Relaxed structures from a DFT study of Si substituting for Rh at the Σ3 (111)[1-10] symmetric tilt grain boundary in CsCl-type RhAl

They can include metastable forms and reference structures, such as a clean host or a free molecule. Learned potentials proposed many of the starting structures, and made any amorphous part.

A periodic cell (Al64Rh63Si), relaxed in r2SCAN:
128
Lattice="11.9142 0 0 0 11.9142 0 0 0 11.9142" pbc="T T T"
Rh 0 2.959 0.002
Rh 2.982 2.975 0.002
Rh 5.957 2.973 0.002
Rh 8.933 2.976 0.002
Rh 0 5.954 0.002
Rh 2.978 5.951 0.002
Rh 5.957 5.951 0.002
Rh 8.937 5.952 0.002
Rh 2.983 8.926 0.002
Rh 5.957 8.929 0.002
Rh 8.932 8.927 0.002
Rh 0.001 8.952 0.003
Si 0.003 11.9 0.009
Rh 2.963 11.907 0.003
Rh 5.956 11.908 0.002
Rh 8.949 11.908 0.003
Al 1.509 1.503 1.51
Al 4.466 1.478 1.487
Al 7.448 1.478 1.486
Al 10.406 1.502 1.509
Al 1.484 4.459 1.486
Al 4.467 4.46 1.491
Al 7.448 4.46 1.491
Al 10.43 4.459 1.487
Al 1.485 7.445 1.487
Al 4.468 7.442 1.491
Al 7.447 7.442 1.491
Al 10.43 7.445 1.486
Al 1.513 10.397 1.515
Al 4.467 10.424 1.487
Al 7.448 10.424 1.487
Al 10.403 10.399 1.513
Rh 0 2.976 2.984
Rh 2.986 2.979 2.988
Rh 5.957 2.972 2.98
Rh 8.929 2.979 2.988
Rh 0.001 5.951 2.98
Rh 2.978 5.951 2.98
Rh 5.958 5.951 2.978
Rh 8.937 5.951 2.98
Rh 0 8.925 2.985
Rh 2.987 8.923 2.989
Rh 5.958 8.93 2.981
Rh 8.928 8.922 2.988
Rh 0.001 11.907 2.962
Rh 2.982 11.909 2.984
Rh 5.958 11.908 2.98
Rh 8.933 11.908 2.984
Al 1.484 1.478 4.469
Al 4.468 1.481 4.471
Al 7.447 1.481 4.47
Al 10.431 1.478 4.468
Al 1.488 4.46 4.47
Al 4.47 4.463 4.472
Al 7.446 4.463 4.472
Al 10.426 4.46 4.47
Al 1.489 7.442 4.47
Al 4.47 7.439 4.472
Al 7.445 7.439 4.472
Al 10.426 7.442 4.47
Al 1.484 10.424 4.469
Al 4.468 10.421 4.471
Al 7.447 10.421 4.47
Al 10.43 10.424 4.469
Rh 0 2.973 5.959
Rh 2.979 2.972 5.959
Rh 5.957 2.971 5.959
Rh 8.936 2.972 5.959
Rh 0 5.951 5.959
Rh 2.977 5.951 5.959
Rh 5.957 5.951 5.96
Rh 8.938 5.951 5.959
Rh 0 8.929 5.959
Rh 2.979 8.93 5.959
Rh 5.957 8.931 5.959
Rh 8.936 8.93 5.959
Rh 0 11.908 5.956
Rh 2.979 11.908 5.959
Rh 5.957 11.908 5.959
Rh 8.936 11.908 5.959
Al 1.484 1.478 7.448
Al 4.468 1.481 7.448
Al 7.447 1.481 7.449
Al 10.431 1.478 7.449
Al 1.488 4.46 7.449
Al 4.469 4.462 7.447
Al 7.446 4.462 7.447
Al 10.426 4.46 7.449
Al 1.488 7.442 7.448
Al 4.469 7.44 7.447
Al 7.445 7.44 7.447
Al 10.426 7.442 7.448
Al 1.485 10.424 7.448
Al 4.468 10.421 7.449
Al 7.447 10.421 7.448
Al 10.43 10.425 7.448
Rh 0 2.976 8.935
Rh 2.985 2.979 8.931
Rh 5.957 2.972 8.938
Rh 8.929 2.978 8.931
Rh 0 5.952 8.939
Rh 2.977 5.951 8.939
Rh 5.957 5.951 8.94
Rh 8.937 5.951 8.939
Rh 0 8.927 8.934
Rh 2.986 8.923 8.931
Rh 5.957 8.931 8.938
Rh 8.929 8.923 8.931
Rh 0.001 11.908 8.948
Rh 2.981 11.909 8.934
Rh 5.957 11.908 8.938
Rh 8.933 11.908 8.935
Al 1.505 1.499 10.41
Al 4.466 1.478 10.432
Al 7.448 1.478 10.432
Al 10.41 1.498 10.411
Al 1.484 4.458 10.432
Al 4.467 4.46 10.428
Al 7.448 4.46 10.428
Al 10.43 4.458 10.432
Al 1.484 7.445 10.432
Al 4.468 7.442 10.427
Al 7.447 7.442 10.428
Al 10.431 7.445 10.433
Al 1.509 10.401 10.406
Al 4.466 10.425 10.432
Al 7.448 10.425 10.432
Al 10.407 10.403 10.408

A periodic cell (Al56Rh55Si), relaxed in r2SCAN with the first 20 atoms held:
112
Lattice="8.4246 0 0 4.2123 7.2959 0 0 0 24.8671" pbc="T T T"
Rh 2.106 1.216 0
Rh 6.318 1.216 0
Rh 4.212 4.864 0
Rh 8.425 4.864 0
Al 0 0 1.223
Al 4.212 0 1.223
Al 2.106 3.648 1.223
Al 6.318 3.648 1.223
Rh 4.212 2.432 1.934
Rh 8.425 2.432 1.934
Rh 6.318 6.08 1.934
Rh 10.531 6.08 1.934
Rh 4.212 2.432 22.933
Rh 8.425 2.432 22.933
Rh 6.318 6.08 22.933
Rh 10.531 6.08 22.933
Al 0 0 23.644
Al 4.212 0 23.644
Al 2.106 3.648 23.644
Al 6.318 3.648 23.644
Al 2.106 1.216 2.713
Al 6.318 1.217 2.705
Al 4.214 4.862 2.706
Al 8.423 4.862 2.705
Rh 2.106 3.646 3.669
Rh 6.318 3.646 3.667
Rh 4.213 7.295 3.669
Rh 8.424 7.295 3.669
Al 4.211 2.429 4.475
Al 8.426 2.429 4.475
Al 6.318 6.079 4.475
Al 10.531 6.078 4.462
Rh 6.318 1.224 5.339
Rh 4.221 4.856 5.339
Rh 8.416 4.856 5.339
Rh 2.106 1.214 5.356
Al 2.106 3.644 6.198
Al 6.318 3.644 6.208
Al 4.212 7.292 6.198
Al 8.424 7.292 6.198
Rh 10.531 6.075 7.008
Rh 4.208 2.425 7.061
Rh 8.429 2.424 7.061
Rh 6.318 6.081 7.061
Al 6.318 1.213 7.928
Al 4.214 4.857 7.928
Al 8.423 4.857 7.928
Al 2.106 1.211 8.024
Rh 6.319 3.643 8.737
Rh 10.531 3.658 8.717
Rh 8.438 7.282 8.717
Rh 12.623 7.282 8.718
Al 10.53 6.073 9.649
Al 4.152 2.39 9.697
Al 8.486 2.39 9.698
Al 6.318 6.142 9.697
Rh 6.318 1.221 10.474
Rh 4.222 4.851 10.474
Rh 8.415 4.851 10.475
Al 10.531 3.681 11.148
Al 8.458 7.27 11.147
Al 12.601 7.268 11.148
Al 6.318 3.64 11.178
Si 2.105 1.208 12.075
Rh 4.181 2.406 12.442
Rh 8.457 2.407 12.439
Rh 6.319 6.105 12.437
Rh 10.531 6.074 12.427
Al 10.532 3.683 13.648
Al 8.462 7.268 13.648
Al 12.602 7.269 13.648
Al 6.319 3.642 13.669
Rh 2.106 1.211 14.422
Rh 6.319 1.215 14.38
Rh 4.217 4.856 14.382
Rh 8.421 4.856 14.382
Al 4.222 2.432 15.184
Al 8.415 2.432 15.185
Al 6.319 6.063 15.184
Al 10.531 6.074 15.175
Rh 2.107 3.636 16.122
Rh 6.319 3.643 16.127
Rh 4.219 7.295 16.121
Rh 8.419 7.295 16.12
Al 6.319 1.207 16.929
Al 4.208 4.862 16.93
Al 8.429 4.862 16.93
Al 2.107 1.212 16.99
Rh 4.217 2.43 17.81
Rh 8.42 2.43 17.81
Rh 6.319 6.072 17.811
Rh 10.531 6.077 17.807
Al 2.106 3.648 18.663
Al 6.319 3.645 18.668
Al 4.21 7.292 18.663
Al 8.427 7.292 18.663
Rh 2.106 1.214 19.529
Rh 6.319 1.215 19.519
Rh 4.213 4.862 19.518
Rh 8.425 4.862 19.518
Al 4.214 2.431 20.399
Al 8.423 2.431 20.399
Al 6.319 6.077 20.399
Al 10.531 6.079 20.398
Rh 2.106 3.648 21.196
Rh 6.318 3.647 21.197
Rh 4.212 7.295 21.195
Rh 8.425 7.294 21.196
Al 2.106 1.216 22.169
Al 6.319 1.216 22.163
Al 4.212 4.864 22.163
Al 8.425 4.864 22.163

A periodic cell (Al56Rh55Si), relaxed in r2SCAN with the first 20 atoms held:
112
Lattice="8.4246 0 0 4.2123 7.2959 0 0 0 24.8671" pbc="T T T"
Rh 2.106 1.216 0
Rh 6.318 1.216 0
Rh 4.212 4.864 0
Rh 8.425 4.864 0
Al 0 0 1.223
Al 4.212 0 1.223
Al 2.106 3.648 1.223
Al 6.318 3.648 1.223
Rh 4.212 2.432 1.934
Rh 8.425 2.432 1.934
Rh 6.318 6.08 1.934
Rh 10.531 6.08 1.934
Rh 4.212 2.432 22.933
Rh 8.425 2.432 22.933
Rh 6.318 6.08 22.933
Rh 10.531 6.08 22.933
Al 0 0 23.644
Al 4.212 0 23.644
Al 2.106 3.648 23.644
Al 6.318 3.648 23.644
Al 2.106 1.216 2.694
Al 6.318 1.216 2.698
Al 4.212 4.863 2.698
Al 8.424 4.864 2.699
Rh 4.212 0 3.663
Rh 2.107 3.646 3.664
Rh 6.317 3.646 3.663
Rh 4.212 7.294 3.663
Al 4.212 2.43 4.462
Al 8.423 2.432 4.46
Al 6.319 6.076 4.461
Al 10.53 6.078 4.459
Rh 2.105 1.213 5.325
Rh 6.317 1.215 5.332
Rh 4.213 4.859 5.332
Rh 8.425 4.862 5.326
Al 6.318 3.644 6.189
Al 10.528 3.645 6.193
Al 4.208 7.29 6.184
Al 8.424 7.29 6.192
Rh 4.212 2.428 7.04
Rh 8.42 2.439 7.034
Rh 6.326 6.066 7.034
Rh 10.52 6.07 7.029
Al 2.101 1.208 7.871
Al 6.319 1.203 7.909
Al 4.206 4.865 7.909
Al 8.422 4.857 7.915
Rh 2.104 3.634 8.727
Rh 6.311 3.638 8.719
Rh 4.212 7.291 8.678
Rh 8.416 7.294 8.726
Al 4.197 2.418 9.703
Al 8.407 2.421 9.671
Al 6.304 6.061 9.67
Al 10.542 6.081 9.655
Rh 2.024 1.162 10.399
Rh 6.317 1.218 10.411
Rh 4.218 4.854 10.409
Rh 8.42 4.857 10.444
Al 6.339 3.655 11.181
Al 10.504 3.718 11.186
Al 8.476 7.229 11.185
Al 12.578 7.257 11.184
Si 2.991 1.724 12.434
Rh 8.376 2.409 12.433
Rh 6.27 6.051 12.436
Rh 10.507 6.066 12.432
Al 6.341 3.656 13.685
Al 10.502 3.718 13.682
Al 8.476 7.229 13.682
Al 12.577 7.257 13.683
Rh 8.42 4.857 14.424
Rh 2.023 1.162 14.468
Rh 6.317 1.219 14.456
Rh 4.217 4.854 14.456
Al 4.197 2.419 15.164
Al 8.406 2.421 15.197
Al 6.303 6.061 15.197
Al 10.542 6.082 15.212
Rh 2.104 3.634 16.14
Rh 6.31 3.639 16.148
Rh 8.415 7.294 16.141
Rh 4.212 7.291 16.189
Al 2.101 1.209 16.997
Al 6.319 1.203 16.958
Al 4.205 4.864 16.957
Al 8.422 4.858 16.952
Rh 4.211 2.428 17.827
Rh 8.419 2.44 17.833
Rh 6.326 6.066 17.833
Rh 10.52 6.07 17.838
Al 6.318 3.644 18.678
Al 10.528 3.645 18.674
Al 8.424 7.291 18.675
Al 12.633 7.291 18.683
Rh 2.105 1.213 19.541
Rh 6.316 1.215 19.535
Rh 4.212 4.86 19.535
Rh 8.425 4.862 19.541
Al 4.212 2.43 20.405
Al 8.423 2.432 20.406
Al 6.319 6.076 20.406
Al 10.529 6.078 20.408
Rh 4.212 0 21.204
Rh 2.107 3.646 21.203
Rh 6.317 3.646 21.204
Rh 4.212 7.294 21.204
Al 2.107 1.216 22.172
Al 6.318 1.215 22.169
Al 4.212 4.863 22.169
Al 8.425 4.864 22.168

A slab (Al56Rh55Si), relaxed in r2SCAN with the first 20 atoms held:
112
Lattice="8.4246 0 0 4.2123 7.2959 0 0 0 36.31" pbc="T T F"
Rh 4.208 2.438 16.63
Rh 8.42 2.438 16.63
Rh 6.314 6.086 16.63
Rh 10.526 6.086 16.63
Al 4.208 0.006 17.323
Al 8.421 0.006 17.323
Al 6.314 3.654 17.323
Al 10.527 3.654 17.323
Rh 2.102 1.222 18.542
Rh 6.314 1.222 18.542
Rh 4.208 4.87 18.542
Rh 8.42 4.87 18.542
Al 4.208 0.006 19.759
Al 8.421 0.006 19.759
Al 6.314 3.654 19.759
Al 10.527 3.654 19.759
Rh 4.208 2.438 20.448
Rh 8.42 2.438 20.448
Rh 6.314 6.086 20.448
Rh 10.526 6.086 20.448
Si 4.207 4.873 6.209
Rh 8.419 2.436 6.494
Rh 4.208 2.579 6.465
Rh 6.196 6.012 6.465
Rh 10.642 6.013 6.465
Al 4.207 0.006 7.198
Al 8.42 0.068 7.181
Al 6.37 3.619 7.187
Al 10.469 3.619 7.186
Rh 2.139 1.197 8.062
Rh 6.276 1.197 8.062
Rh 8.42 4.913 8.065
Al 8.42 2.436 8.896
Al 4.207 2.514 8.883
Al 6.244 6.044 8.883
Al 10.596 6.044 8.883
Rh 4.207 0.005 9.802
Rh 8.42 0.023 9.809
Rh 6.33 3.642 9.81
Rh 10.51 3.642 9.81
Al 4.207 4.868 10.527
Al 2.106 1.217 10.592
Al 6.309 1.217 10.592
Al 8.42 4.873 10.593
Rh 4.207 2.447 11.488
Rh 8.42 2.437 11.537
Rh 6.305 6.08 11.488
Rh 10.534 6.08 11.488
Al 4.207 0.004 12.315
Al 8.42 0.007 12.326
Al 6.316 3.651 12.327
Al 10.524 3.651 12.327
Rh 2.111 1.215 13.203
Rh 6.304 1.215 13.203
Rh 4.208 4.869 13.194
Rh 8.42 4.881 13.203
Al 4.208 2.438 14.07
Al 8.42 2.437 14.079
Al 6.313 6.084 14.071
Al 10.527 6.084 14.071
Rh 4.208 0.005 14.881
Rh 8.42 0.006 14.878
Rh 6.314 3.653 14.878
Rh 10.526 3.653 14.878
Al 2.103 1.221 15.835
Al 6.313 1.221 15.835
Al 4.208 4.87 15.829
Al 8.42 4.871 15.835
Al 2.102 1.222 21.247
Al 6.314 1.222 21.247
Al 4.208 4.87 21.247
Al 8.42 4.87 21.247
Rh 4.208 0.005 22.202
Rh 8.42 0.005 22.202
Rh 6.314 3.653 22.202
Rh 10.526 3.653 22.202
Al 4.208 2.437 23.013
Al 8.42 2.437 23.013
Al 6.314 6.085 23.013
Al 10.526 6.085 23.013
Rh 2.102 1.221 23.878
Rh 6.314 1.221 23.878
Rh 4.208 4.869 23.877
Rh 8.42 4.869 23.878
Al 4.208 0.005 24.754
Al 8.42 0.005 24.754
Al 6.314 3.653 24.753
Al 10.526 3.653 24.753
Rh 4.208 2.437 25.588
Rh 8.42 2.437 25.588
Rh 6.314 6.085 25.588
Rh 10.526 6.085 25.588
Al 2.102 1.222 26.476
Al 6.314 1.222 26.476
Al 4.208 4.869 26.475
Al 8.42 4.869 26.476
Rh 4.208 0.006 27.26
Rh 8.42 0.006 27.26
Rh 6.314 3.654 27.26
Rh 10.526 3.654 27.26
Al 4.208 2.438 28.317
Al 8.42 2.438 28.317
Al 6.314 6.086 28.317
Al 10.526 6.086 28.316
Rh 2.102 1.223 28.96
Rh 6.314 1.223 28.96
Rh 4.208 4.871 28.96
Rh 8.42 4.871 28.96
Al 4.208 0.006 29.819
Al 8.42 0.006 29.819
Al 6.314 3.654 29.818
Al 10.526 3.654 29.818

A slab (Al56Rh55Si), relaxed in r2SCAN with the first 20 atoms held:
112
Lattice="8.4246 0 0 4.2123 7.2959 0 0 0 36.31" pbc="T T F"
Rh 4.208 2.438 16.63
Rh 8.42 2.438 16.63
Rh 6.314 6.086 16.63
Rh 10.526 6.086 16.63
Al 4.208 0.006 17.323
Al 8.421 0.006 17.323
Al 6.314 3.654 17.323
Al 10.527 3.654 17.323
Rh 2.102 1.222 18.542
Rh 6.314 1.222 18.542
Rh 4.208 4.87 18.542
Rh 8.42 4.87 18.542
Al 4.208 0.006 19.759
Al 8.421 0.006 19.759
Al 6.314 3.654 19.759
Al 10.527 3.654 19.759
Rh 4.208 2.438 20.448
Rh 8.42 2.438 20.448
Rh 6.314 6.086 20.448
Rh 10.526 6.086 20.448
Si 4.208 2.436 6.535
Rh 8.42 2.412 6.488
Rh 6.296 6.091 6.49
Rh 10.543 6.091 6.49
Al 8.42 0 7.119
Al 6.423 3.711 7.138
Al 10.417 3.711 7.138
Al 8.42 7.173 7.136
Rh 2.223 1.288 8.03
Rh 6.192 1.288 8.03
Rh 4.208 4.722 8.029
Rh 8.42 4.865 8.116
Al 8.42 2.417 8.868
Al 6.298 6.089 8.868
Al 10.541 6.089 8.868
Al 4.207 2.432 9.066
Rh 8.42 0.002 9.742
Rh 6.318 3.652 9.799
Rh 10.522 3.652 9.799
Rh 8.42 7.294 9.798
Al 2.099 1.217 10.584
Al 6.316 1.217 10.584
Al 4.208 4.869 10.583
Al 8.42 4.866 10.607
Rh 4.208 2.435 11.541
Rh 8.42 2.426 11.483
Rh 6.305 6.088 11.482
Rh 10.534 6.088 11.482
Al 8.42 0.004 12.316
Al 6.318 3.653 12.323
Al 10.522 3.653 12.323
Al 8.42 7.295 12.323
Rh 2.098 1.218 13.196
Rh 6.317 1.218 13.196
Rh 4.208 4.872 13.196
Rh 8.42 4.869 13.196
Al 4.208 2.437 14.095
Al 8.42 2.433 14.073
Al 6.311 6.085 14.073
Al 10.529 6.085 14.073
Rh 4.208 0.002 14.875
Rh 8.42 0.004 14.876
Rh 6.316 3.654 14.875
Rh 10.524 3.654 14.875
Al 2.1 1.221 15.836
Al 6.316 1.22 15.836
Al 4.208 4.871 15.836
Al 8.42 4.869 15.841
Al 2.102 1.222 21.248
Al 6.314 1.222 21.248
Al 4.208 4.87 21.248
Al 8.42 4.87 21.248
Rh 4.208 0.005 22.202
Rh 8.42 0.005 22.202
Rh 6.314 3.653 22.202
Rh 10.526 3.653 22.202
Al 4.208 2.437 23.013
Al 8.42 2.437 23.013
Al 6.314 6.085 23.013
Al 10.526 6.085 23.013
Rh 2.102 1.221 23.878
Rh 6.314 1.221 23.878
Rh 4.208 4.87 23.878
Rh 8.42 4.869 23.878
Al 4.208 0.005 24.754
Al 8.42 0.005 24.754
Al 6.314 3.653 24.754
Al 10.526 3.653 24.754
Rh 4.208 2.438 25.588
Rh 8.42 2.438 25.588
Rh 6.314 6.085 25.588
Rh 10.526 6.085 25.588
Al 2.102 1.222 26.476
Al 6.314 1.222 26.476
Al 4.208 4.87 26.476
Al 8.42 4.87 26.476
Rh 4.208 0.006 27.26
Rh 8.42 0.006 27.26
Rh 6.314 3.654 27.26
Rh 10.526 3.654 27.26
Al 4.208 2.438 28.317
Al 8.42 2.438 28.317
Al 6.314 6.086 28.317
Al 10.526 6.086 28.317
Rh 2.102 1.223 28.961
Rh 6.314 1.223 28.961
Rh 4.208 4.871 28.961
Rh 8.42 4.871 28.961
Al 4.208 0.006 29.819
Al 8.42 0.006 29.819
Al 6.314 3.654 29.819
Al 10.526 3.654 29.819
